Relaxed surfaces of SrO (P21/c)

Miller indices refer to the conventional cell with roughly a = 8.2 Å, b = 8.2 Å, c = 20.7 Å, beta = 94.5°. A slab's termination, or an adsorbate's site, needn't be the most stable one. Unless it was free, the lattice is the bulk crystal's, which may come from another functional.

A (001) slab (38 O and 38 Sr atoms), relaxed in r2SCAN with the first 38 atoms held:
76
Lattice="8.1671 0 0 0 8.1688 0 0 0 33.4472" pbc="T T F"
O 1.641 0.876 12.829
Sr 4.133 1.634 12.84
O 6.495 2.468 12.83
Sr 0.804 3.229 12.834
O 3.258 4.094 12.802
Sr 5.724 4.964 12.842
O 0.041 5.716 12.829
Sr 2.402 6.555 12.841
O 4.893 7.323 12.835
Sr 7.35 0.011 12.854
Sr 2.054 1.235 15.429
O 4.458 1.198 15.444
O 0.374 2.915 15.413
Sr 6.138 2.879 15.428
Sr 0.402 5.316 15.427
O 6.165 5.281 15.431
O 2.081 7.001 15.426
Sr 4.485 6.965 15.43
Sr 4.888 0.885 18.023
O 2.411 1.645 18.027
Sr 0.049 2.479 18.017
O 5.724 3.237 18.028
Sr 3.266 4.102 18.003
O 0.81 4.959 18.022
Sr 6.486 5.727 18.016
O 4.125 6.566 18.028
Sr 1.64 7.318 18.015
O 7.341 0.02 18.055
O 3.277 4.094 20.488
Sr 7.359 0.012 20.561
Sr 2.434 1.647 20.58
O 0 2.468 20.58
Sr 5.733 3.289 20.58
Sr 0.808 4.924 20.599
O 6.516 5.733 20.581
Sr 4.084 6.552 20.58
O 1.651 7.372 20.579
O 4.891 0.842 20.672
Sr 7.349 0.011 7.744
Sr 4.083 1.646 7.724
Sr 0.817 3.277 7.722
Sr 5.715 4.913 7.724
Sr 2.448 6.544 7.724
O 1.625 0.826 7.783
O 6.533 2.452 7.783
O 3.266 4.096 7.78
O 8.163 5.738 7.784
O 4.908 7.364 7.787
O 4.091 1.635 10.242
O 0.806 3.27 10.233
O 5.725 4.92 10.242
O 2.442 6.556 10.241
O 7.349 0.011 10.337
Sr 1.643 0.834 10.272
Sr 6.527 2.473 10.271
Sr 3.265 4.095 10.287
Sr 0.006 5.718 10.272
Sr 4.889 7.357 10.272
O 0.828 4.917 23.035
Sr 4.902 0.833 23.121
O 2.459 1.694 23.183
Sr 8.136 2.479 23.164
O 5.753 3.276 23.183
Sr 3.258 4.069 23.157
Sr 6.549 5.768 23.165
O 4.046 6.555 23.184
Sr 1.663 7.355 23.164
O 7.342 8.147 23.191
O 3.654 3.807 25.644
Sr 2.097 1.982 25.732
O 7.868 2.08 25.664
Sr 6.043 3.637 25.732
O 6.145 6.033 25.664
Sr 3.756 6.202 25.731
O 1.933 7.763 25.661
Sr 7.703 7.86 25.736

A (13-1) slab (152 O and 152 Sr atoms), relaxed in r2SCAN:
304
Lattice="21.6147 0 0 7.3963 24.7499 0 0 0 27.1868" pbc="T T F"
O 1.123 2.95 7.983
Sr 20.513 3.54 8.119
O 23.908 16.062 8.164
Sr 10.141 23.166 8.167
O 6.465 10.731 8.386
Sr 4.236 11.363 8.38
Sr 21.695 16.722 8.428
O 7.917 23.733 8.43
Sr 26.954 24.294 8.629
O 23.273 12.011 8.686
Sr 20.89 12.414 8.811
O 18.263 4.471 8.88
O 17.168 0.065 9.001
Sr 2.032 4.58 9.273
Sr 14.51 0.277 9.384
Sr 19.086 6.536 9.435
O 18.084 12.629 9.425
O 3.766 0.117 9.508
Sr 1.191 1.135 9.468
Sr 7.474 12.523 9.483
Sr 24.182 14.199 9.503
O 21.218 14.598 9.512
O 19.455 17.549 9.451
Sr 24.749 17.708 9.471
Sr 20.458 20.141 9.471
Sr 15.901 5.192 9.592
O 21.354 5.299 9.596
O 16.833 7.708 9.61
Sr 17.281 10.208 9.62
Sr 18.775 15.125 9.577
O 22.527 18.654 9.559
Sr 13.822 24.528 9.594
O 20.278 1.704 9.743
Sr 17.685 2.261 9.722
O 15.185 2.79 9.737
Sr 15.654 13.347 9.737
Sr 17.19 18.366 9.681
O 20.99 22.621 9.702
Sr 18.692 23.327 9.747
O 12.01 1.018 9.792
Sr 12.768 3.484 9.824
O 4.942 13.257 9.785
O 17.966 20.786 9.811
O 13.498 5.976 9.869
Sr 14.182 8.387 9.865
O 15.018 10.868 9.886
O 10.105 12.228 9.943
O 16.338 15.854 9.851
O 14.673 19.08 9.919
O 10.134 21.605 9.942
Sr 9.556 1.832 10.027
Sr 10.94 6.647 9.972
Sr 6.432 9.089 9.994
Sr 12.419 20.225 9.971
O 16.209 23.971 10.04
Sr 12.496 11.575 10.129
O 13.218 14.15 10.063
Sr 14.092 16.53 10.068
Sr 15.616 21.531 10.105
O 10.459 4.147 10.222
O 8.692 7.791 10.209
O 11.88 9.142 10.279
O 3.996 9.946 10.373
Sr 10.496 14.461 10.361
Sr 7.683 22.365 10.371
O 6.779 1.899 10.47
O 13.248 22.373 10.582
Sr 9.511 10.014 10.712
Sr 23.251 10.772 10.682
O 26.934 23.134 10.652
O 3.286 6.113 10.869
O 9.212 18 10.932
Sr 6.889 18.672 10.861
Sr 5.643 5.598 10.972
O 26.055 19.242 10.984
Sr 4.384 2.042 11.146
O 20.818 11.657 11.089
O 8.056 14.468 11.111
O 1.883 2.972 11.247
Sr 22.088 6.924 11.237
Sr 24.47 23.976 11.221
Sr 5.662 15.085 11.276
O 24.943 16.004 11.428
O 7.153 11.029 11.524
Sr 23.186 19.794 11.536
Sr 10.836 23.461 11.491
Sr 21.053 3.591 11.587
O 19.658 7.387 11.619
Sr 4.724 11.8 11.803
Sr 21.611 13.856 11.838
O 8.412 24.183 11.829
Sr 19.932 17.545 11.898
O 20.665 20.041 11.939
O 14.712 0.161 11.974
O 17.819 1.412 12.041
Sr 18.437 12.527 11.962
O 19.128 15.029 11.982
Sr 9.867 19.988 12.04
Sr 20.162 0.237 12.086
Sr 15.449 2.62 12.146
O 16.135 5.178 12.12
Sr 16.995 7.613 12.056
O 17.71 10.121 12.05
O 23.867 12.593 12.118
Sr 21.375 22.549 12.081
O 6.08 7.564 12.194
Sr 3.678 8.328 12.204
O 15.965 13.306 12.204
O 17.509 18.228 12.184
O 12.465 19.562 12.217
O 7.394 20.653 12.189
Sr 26.501 21.338 12.249
Sr 12.283 0.935 12.262
O 14.545 8.324 12.333
Sr 20.301 9.629 12.329
Sr 16.707 15.763 12.329
Sr 18.244 20.722 12.282
O 23.982 21.91 12.311
O 18.829 23.242 12.318
O 13.002 3.378 12.374
Sr 13.72 5.859 12.352
O 22.787 8.984 12.369
Sr 15.211 10.814 12.398
O 9.793 1.645 12.463
Sr 8.75 7.124 12.457
Sr 13.458 14.021 12.498
Sr 8.784 16.319 12.535
O 14.225 16.548 12.528
Sr 15.004 18.926 12.531
O 15.74 21.416 12.525
Sr 7.456 2.81 12.599
O 5.106 3.977 12.616
Sr 10.57 4.157 12.64
O 11.262 6.551 12.627
O 12.871 11.542 12.643
O 11.145 15.165 12.565
Sr 16.493 23.959 12.562
Sr 11.996 9.028 12.719
O 6.45 17.213 12.75
Sr 2.734 4.782 12.885
Sr 25.634 17.855 12.917
Sr 7.959 12.881 12.991
Sr 13.198 21.73 12.99
O 4.101 0.6 13.055
O 21.866 5.459 13.052
O 9.472 9.33 13.135
Sr 11.827 17.432 13.201
Sr 1.728 1.342 13.312
O 5.544 13.735 13.314
O 8.106 5.003 13.386
Sr 24.586 14.43 13.536
O 20.888 2.069 13.592
O 10.589 21.948 13.595
Sr 6.89 9.586 13.651
O 23.37 19.013 13.801
O 4.318 10.282 13.873
Sr 8.134 22.674 13.875
Sr 19.649 6.584 13.986
O 22.005 14.686 14.052
O 9.611 18.558 14.135
O 27.376 23.416 14.132
Sr 18.279 2.287 14.197
Sr 23.518 11.135 14.196
Sr 5.842 6.161 14.27
Sr 7.128 19.234 14.302
O 3.411 6.804 14.436
O 18.606 12.474 14.544
Sr 19.481 14.989 14.468
Sr 20.907 19.859 14.547
Sr 14.984 0.058 14.625
O 20.332 8.852 14.621
O 20.215 17.466 14.559
O 26.371 20.039 14.571
Sr 24.021 21.206 14.588
O 15.737 2.601 14.662
Sr 16.472 5.091 14.656
O 17.251 7.469 14.659
Sr 22.692 7.697 14.652
Sr 18.019 9.995 14.689
Sr 22.726 16.892 14.73
O 21.683 22.371 14.724
Sr 16.265 13.202 14.789
O 8.69 15.032 14.818
Sr 17.756 18.157 14.835
O 18.475 20.639 14.813
O 12.648 0.774 14.869
O 7.494 2.107 14.876
Sr 4.976 2.679 14.938
Sr 13.233 3.295 14.905
Sr 14.769 8.254 14.858
Sr 11.175 14.387 14.858
O 16.931 15.693 14.854
Sr 19.194 23.082 14.925
O 2.468 3.364 14.998
O 19.012 4.455 14.97
O 13.967 5.788 15.003
O 15.511 10.71 14.983
Sr 6.183 15.689 14.983
O 25.397 16.452 14.993
Sr 16.028 21.396 15.041
Sr 10.101 1.467 15.105
Sr 21.61 4.028 15.147
O 7.609 11.423 15.068
O 13.766 13.896 15.137
Sr 14.481 16.403 15.131
O 15.341 18.838 15.066
O 13.658 22.604 15.146
Sr 11.315 23.78 15.101
O 10.811 3.976 15.247
O 12.348 8.988 15.205
Sr 13.039 11.489 15.225
O 16.764 23.856 15.213
Sr 11.545 6.472 15.289
Sr 9.865 10.161 15.348
Sr 5.138 12.216 15.384
O 8.846 24.583 15.358
O 11.819 16.629 15.568
Sr 10.423 20.425 15.6
Sr 20.641 0.555 15.696
Sr 8.291 4.222 15.651
O 24.324 12.988 15.663
O 6.534 8.012 15.759
Sr 4.2 8.932 15.911
Sr 9.388 17.092 15.95
O 7.979 21.045 15.94
Sr 7.006 0.04 15.966
Sr 27.093 21.975 16.041
O 23.421 9.549 16.076
O 10.658 12.359 16.098
O 5.422 4.774 16.203
Sr 25.833 18.419 16.215
Sr 2.972 5.345 16.326
O 22.265 6.016 16.255
O 6.576 17.903 16.318
O 4.543 0.882 16.535
Sr 8.226 13.244 16.505
Sr 21.965 14.002 16.475
O 18.228 1.644 16.605
O 24.697 22.117 16.717
Sr 2.179 1.652 16.816
Sr 20.98 9.555 16.826
O 5.866 14.07 16.814
O 19.597 14.874 16.908
O 22.784 16.226 16.978
O 21.017 19.87 16.965
O 15.267 0.046 17.147
Sr 15.86 2.486 17.081
Sr 17.385 7.486 17.119
O 18.258 9.866 17.124
Sr 18.981 12.442 17.058
O 21.343 2.411 17.245
Sr 19.057 3.791 17.216
O 21.371 11.788 17.244
Sr 25.044 14.927 17.193
Sr 20.537 17.37 17.215
Sr 21.92 22.184 17.16
O 16.804 4.937 17.268
O 15.139 8.162 17.336
O 16.458 13.149 17.301
Sr 17.295 15.629 17.322
O 17.978 18.041 17.318
Sr 12.785 0.689 17.44
O 13.51 3.231 17.375
Sr 15.822 10.67 17.449
O 4.919 10.76 17.402
Sr 18.709 20.533 17.363
O 16.292 21.227 17.45
O 11.199 22.313 17.444
O 19.467 22.998 17.395
O 10.486 1.395 17.484
Sr 14.286 5.65 17.506
Sr 13.791 21.755 17.465
O 8.949 5.362 17.628
Sr 12.701 8.892 17.61
Sr 14.196 13.808 17.567
O 14.644 16.309 17.576
O 10.122 18.717 17.591
Sr 15.575 18.824 17.595
Sr 25.05 24.238 17.593
Sr 11.018 3.875 17.716
Sr 6.727 6.308 17.716
O 12.022 6.467 17.735
O 10.258 9.419 17.675
Sr 7.294 9.818 17.684
Sr 24.003 11.494 17.704
Sr 8.67 22.881 17.719
O 27.711 23.899 17.679
O 13.393 11.387 17.761
Sr 12.391 17.48 17.752
Sr 16.966 23.74 17.803
Sr 7.83 19.437 17.914
O 14.309 23.951 18.186
O 13.213 19.545 18.307
Sr 10.587 11.602 18.376
O 8.203 12.006 18.501
Sr 11.918 24.473 18.558
O 1.945 0.284 18.757
Sr 9.782 7.294 18.759
Sr 5.626 12.654 18.807
O 25.011 13.285 18.801
Sr 21.336 0.85 19.02
O 7.569 7.955 19.023
Sr 10.963 20.476 19.068
O 8.738 21.067 19.204

A (100) slab (76 O and 76 Sr atoms), relaxed in r2SCAN with the first 74 atoms held:
152
Lattice="8.1671 0 0 0 20.6724 0 0 0 31.6858" pbc="T T F"
O 7.341 6.974 12.179
O 4.909 17.31 12.179
Sr 7.359 9.472 12.387
Sr 4.891 19.808 12.387
O 4.893 1.702 12.626
O 7.358 12.038 12.626
Sr 1.64 6.865 13.043
Sr 2.443 17.201 13.043
O 2.081 4.259 13.154
Sr 4.485 4.26 13.189
O 1.651 9.425 13.194
O 2.002 14.595 13.154
Sr 7.765 14.597 13.189
O 2.432 19.761 13.194
Sr 2.402 1.646 13.392
Sr 1.681 11.982 13.392
O 4.125 6.818 13.794
O 8.126 17.154 13.794
Sr 4.084 9.361 14.011
Sr 0 19.697 14.011
O 0.041 1.568 14.228
O 4.042 11.904 14.228
Sr 6.486 6.74 14.63
Sr 5.765 17.076 14.63
Sr 0.402 4.125 14.833
O 6.516 9.297 14.828
Sr 3.682 14.462 14.833
O 5.735 19.633 14.828
O 6.165 4.127 14.868
O 6.086 14.463 14.868
Sr 5.724 1.521 14.979
Sr 6.527 11.857 14.979
O 0.81 6.684 15.396
O 3.274 17.02 15.396
Sr 0.808 9.25 15.635
Sr 3.276 19.587 15.635
O 3.258 1.412 15.843
O 0.826 11.748 15.843
Sr 3.266 6.597 16.248
Sr 0.818 16.934 16.248
O 3.277 9.074 16.455
O 0.807 19.41 16.455
Sr 0.804 1.375 16.708
Sr 3.279 11.711 16.708
O 5.724 6.553 17.113
O 6.526 16.889 17.113
O 0.374 3.921 17.225
O 3.709 14.257 17.225
Sr 6.138 3.933 17.263
Sr 5.733 9.101 17.264
Sr 6.113 14.269 17.263
Sr 6.518 19.437 17.264
O 6.495 1.311 17.466
O 5.756 11.647 17.466
Sr 0.049 6.482 17.868
Sr 4.035 16.818 17.868
O 0 9.036 18.083
O 4.084 19.372 18.083
Sr 4.133 1.254 18.297
Sr 8.118 11.59 18.297
O 2.411 6.425 18.699
O 1.672 16.761 18.699
Sr 2.054 3.803 18.902
O 4.458 3.815 18.94
Sr 2.434 8.971 18.901
Sr 2.029 14.139 18.902
O 7.793 14.151 18.94
Sr 1.649 19.307 18.901
O 1.641 1.182 19.052
O 2.443 11.519 19.052
Sr 4.888 6.361 19.457
Sr 7.363 16.697 19.457
O 4.891 8.998 19.71
O 7.36 19.334 19.71
Sr 0.641 17.777 8.226
Sr 3.457 7.318 8.287
O 0.566 20.15 8.443
O 3.497 9.529 8.469
Sr 0.538 1.992 8.599
Sr 3.233 12.714 8.6
O 0.913 13.668 8.6
Sr 6.461 14.59 8.913
O 0.332 4.542 9.003
Sr 6.16 4.481 9.028
O 5.704 6.965 8.998
O 6.619 17.573 8.975
Sr 5.748 9.856 9.155
O 4.026 14.952 9.233
Sr 6.42 20.064 9.184
O 6.481 1.974 9.39
O 5.728 12.238 9.417
Sr 8.103 7.166 9.813
Sr 4.236 17.27 9.835
O 8.094 9.57 10.044
O 4.146 20.059 10.08
Sr 8.144 12.137 10.165
Sr 4.201 1.846 10.322
O 1.688 17.45 10.364
O 2.392 7.015 10.472
Sr 1.857 14.821 10.52
Sr 1.724 19.954 10.647
O 1.662 1.898 10.737
O 4.463 4.359 10.711
Sr 2.021 4.479 10.716
Sr 2.421 9.672 10.658
O 2.484 12.128 10.889
O 7.553 14.958 10.918
Sr 4.892 7.044 11.351
Sr 7.33 17.317 11.353
O 4.91 9.568 11.552
O 7.343 20.044 11.561
Sr 4.885 12.235 11.744
Sr 7.379 1.767 11.824
Sr 7.357 1.207 19.938
Sr 4.939 11.531 19.866
O 7.339 6.406 20.294
O 4.926 16.668 20.29
Sr 4.893 19.182 20.502
Sr 7.38 8.82 20.557
O 4.909 1.071 20.731
O 7.384 11.412 20.898
O 1.957 3.591 21.342
Sr 1.7 6.075 21.306
Sr 2.396 16.55 21.286
Sr 4.411 3.512 21.36
Sr 1.791 11.36 21.383
O 2.041 13.811 21.397
Sr 7.779 14.054 21.393
O 2.42 19.041 21.433
Sr 2.376 0.896 21.598
O 4.16 6.239 21.747
O 1.634 8.794 21.65
O 8.091 16.522 21.74
Sr 4.167 8.657 22.096
Sr 8.095 19.067 22.088
O 8.154 0.874 22.259
O 4.05 11.189 22.251
Sr 6.433 5.881 22.593
Sr 5.812 16.461 22.665
O 6.327 3.483 22.793
O 5.758 18.964 22.858
O 6.566 8.799 22.988
Sr 6.229 11.359 23.038
O 5.975 13.769 22.971
Sr 5.753 0.956 23.104
Sr 0.452 3.218 23.139
Sr 3.639 13.924 23.18
O 0.507 5.993 23.422
O 3.549 16.302 23.397
O 3.498 0.567 23.65
Sr 0.537 8.208 23.747
Sr 3.527 18.905 23.716

A (21-1) slab (114 O and 114 Sr atoms), relaxed in r2SCAN with the first 94 atoms held:
228
Lattice="18.263 0 0 8.0405 20.722 0 0 0 28.6274" pbc="T T F"
Sr 18.648 12.33 11.907
O 10.792 14.947 11.902
Sr 12.802 20.108 11.942
Sr 10.267 17.521 12.086
O 4.777 1.918 12.26
Sr 9.695 4.527 12.315
O 10.245 20.159 12.328
O 22.817 14.879 12.371
O 7.685 17.519 12.411
Sr 2.192 1.909 12.587
Sr 5.307 4.49 12.669
O 18.396 14.854 12.659
Sr 23.354 17.445 12.73
Sr 25.929 20.011 12.676
O 17.874 1.856 12.916
Sr 17.35 4.451 13.052
O 5.81 7.051 13.149
O 9.485 7.059 13.091
O 16.849 7.054 13.131
O 20.451 7.08 13.146
O 23.368 19.989 13.052
O 13.165 7.043 13.175
O 20.795 17.411 13.168
Sr 15.303 1.816 13.341
Sr 12.96 4.41 13.401
Sr 5.832 9.592 13.409
Sr 9.517 9.592 13.402
Sr 13.148 9.61 13.417
Sr 16.806 9.592 13.405
Sr 20.463 9.574 13.394
Sr 20.651 14.774 13.41
Sr 20.826 19.953 13.405
Sr 18.308 17.368 13.47
O 12.816 1.772 13.643
O 20.446 12.14 13.636
O 5.863 12.125 13.72
O 9.538 12.132 13.662
O 13.16 12.104 13.665
O 16.762 12.129 13.68
Sr 16.261 14.733 13.759
O 18.284 19.917 13.759
O 15.737 17.328 13.895
Sr 10.258 1.739 14.081
Sr 10.041 14.694 14.142
Sr 15.723 19.895 14.135
O 15.215 4.33 14.152
Sr 13.157 17.275 14.224
O 7.663 1.665 14.4
O 10.794 4.304 14.44
Sr 23.916 14.657 14.496
O 13.143 19.746 14.483
O 10.571 17.265 14.551
Sr 5.082 1.663 14.725
O 4.556 4.237 14.909
Sr 4.07 6.852 14.94
Sr 14.963 6.854 14.903
Sr 10.586 19.798 14.869
Sr 7.674 6.837 14.951
Sr 11.28 6.849 14.965
Sr 18.644 6.851 15.003
Sr 8.003 17.208 14.983
O 2.526 1.614 15.15
O 18.399 4.237 15.202
O 7.679 9.309 15.201
O 4.022 9.4 15.222
O 11.31 9.4 15.228
O 14.996 9.399 15.216
O 18.627 9.49 15.243
O 7.907 14.563 15.242
O 8.042 19.761 15.222
O 23.781 17.185 15.294
Sr 7.663 11.948 15.441
Sr 18.303 1.591 15.46
Sr 11.343 11.945 15.54
Sr 22.236 11.947 15.504
Sr 15.026 11.95 15.478
Sr 18.633 11.962 15.492
O 21.75 14.562 15.535
Sr 23.761 19.723 15.574
Sr 21.225 17.136 15.719
O 15.736 1.534 15.893
Sr 2.39 4.142 15.947
O 15.513 14.495 16.004
O 18.644 17.134 16.044
O 21.204 19.775 15.961
Sr 13.15 1.524 16.22
Sr 16.266 4.105 16.302
O 11.091 14.469 16.291
Sr 18.624 19.626 16.309
Sr 16.049 17.06 16.363
O 10.57 1.471 16.548
Sr 10.045 4.066 16.685
O 20.444 6.674 16.724
O 16.063 19.604 16.685
Sr 7.825 7.979 7.889
O 7.653 10.262 8.233
Sr 7.552 12.791 8.483
O 11.868 15.624 8.806
Sr 12.202 17.879 8.888
Sr 14.616 20.493 9.001
O 14.563 18.199 9.061
O 7.314 15.244 9.174
O 6.526 2.295 9.341
Sr 6.401 4.711 9.392
O 6.147 7.405 9.445
O 12.263 20.478 9.532
Sr 1.861 4.77 9.65
O 9.328 7.667 9.581
Sr 9.793 15.123 9.646
O 20.32 7.391 9.754
O 13.329 7.792 9.798
O 9.75 17.917 9.754
Sr 9.764 20.36 9.826
Sr 4.204 2.179 9.869
Sr 20.257 9.931 9.911
Sr 5.913 10.008 9.862
Sr 9.475 10.099 9.911
Sr 13.256 10.08 9.926
Sr 7.362 17.695 9.9
Sr 23.442 15.012 10.024
O 1.739 2.224 10.132
O 5.869 12.496 10.137
O 9.245 12.554 10.093
O 25.532 20.337 10.248
O 20.325 12.344 10.313
O 22.974 17.573 10.326
O 4.213 4.699 10.43
O 13.166 12.492 10.399
Sr 17.475 2.236 10.469
Sr 17.589 15.382 10.515
Sr 23.071 20.308 10.52
Sr 13.102 14.966 10.58
Sr 20.545 17.811 10.685
O 18.142 4.8 10.84
Sr 11.435 7.049 10.881
O 20.48 20.141 10.949
O 14.972 1.928 10.96
Sr 12.403 2.166 11.033
Sr 4.048 7.199 11.009
O 18.052 17.619 11.004
Sr 15.248 17.686 11.207
O 11.841 4.544 11.344
Sr 17.961 20.203 11.269
Sr 7.71 7.224 11.38
Sr 18.668 7.218 11.432
Sr 14.867 7.267 11.364
O 15.54 14.835 11.42
O 7.399 4.629 11.508
O 3.991 9.767 11.484
O 15.415 20.212 11.499
Sr 7.437 2 11.627
O 11.321 9.869 11.558
O 9.913 1.898 11.71
O 14.913 9.78 11.74
O 18.715 9.804 11.72
O 7.624 9.908 11.675
Sr 22.273 12.311 11.738
Sr 11.23 12.431 11.763
Sr 14.878 12.292 11.901
Sr 7.642 12.472 11.915
O 12.87 17.609 11.906
Sr 7.938 1.39 16.839
O 13.162 6.643 16.786
O 6.027 6.692 16.77
O 9.534 6.621 16.881
O 16.924 6.671 16.95
Sr 5.86 9.165 16.863
Sr 20.431 9.225 16.888
Sr 13.221 9.189 16.963
Sr 10.937 17.053 16.97
Sr 9.548 9.171 17.088
Sr 13.379 14.408 17.091
Sr 13.435 19.474 17.126
Sr 5.422 4.167 17.215
Sr 16.787 9.238 17.23
O 5.945 11.67 17.241
O 20.444 11.738 17.211
O 13.436 16.938 17.172
O 13.089 11.763 17.34
Sr 8.943 14.408 17.337
O 10.89 19.466 17.311
O 5.567 1.246 17.461
O 8.415 16.809 17.535
O 16.896 11.778 17.604
Sr 2.743 1.319 17.717
O 9.252 11.846 17.681
Sr 24.1 16.987 17.737
Sr 8.374 19.481 17.734
Sr 21.19 14.143 17.818
O 18.507 1.124 17.873
O 3.344 3.548 18.047
O 24.068 19.335 18.037
O 7.825 4.066 18.081
Sr 16.723 14.284 18.128
O 21.631 16.755 18.132
Sr 16.091 1.39 18.34
Sr 7.651 6.584 18.384
Sr 18.897 6.62 18.423
O 15.379 3.864 18.547
Sr 15.006 6.421 18.506
Sr 19.069 16.766 18.508
Sr 21.603 19.408 18.47
Sr 11.514 6.47 18.563
O 7.562 9.013 18.61
O 18.835 9.01 18.645
O 13.449 1.196 18.748
O 19.103 19.365 18.742
O 11.431 8.924 18.76
O 14.866 8.957 18.794
O 19.073 14.186 18.764
O 16.606 16.854 18.769
Sr 11.046 1.108 18.915
Sr 18.877 11.594 18.942
O 10.968 3.741 19.03
Sr 7.367 11.254 18.986
Sr 11.387 11.33 19.114
Sr 16.635 19.287 19.128
O 14.551 14.265 19.166
Sr 14.706 11.739 19.257
O 8.471 1.15 19.531
Sr 14.352 16.707 19.465
O 14.26 19.294 19.541
Sr 6.067 0.837 19.716
Sr 13.403 3.659 19.723
Sr 8.871 3.393 19.962
O 13.247 6.114 20.112
Sr 13.258 8.684 20.517
O 13.016 10.979 20.655
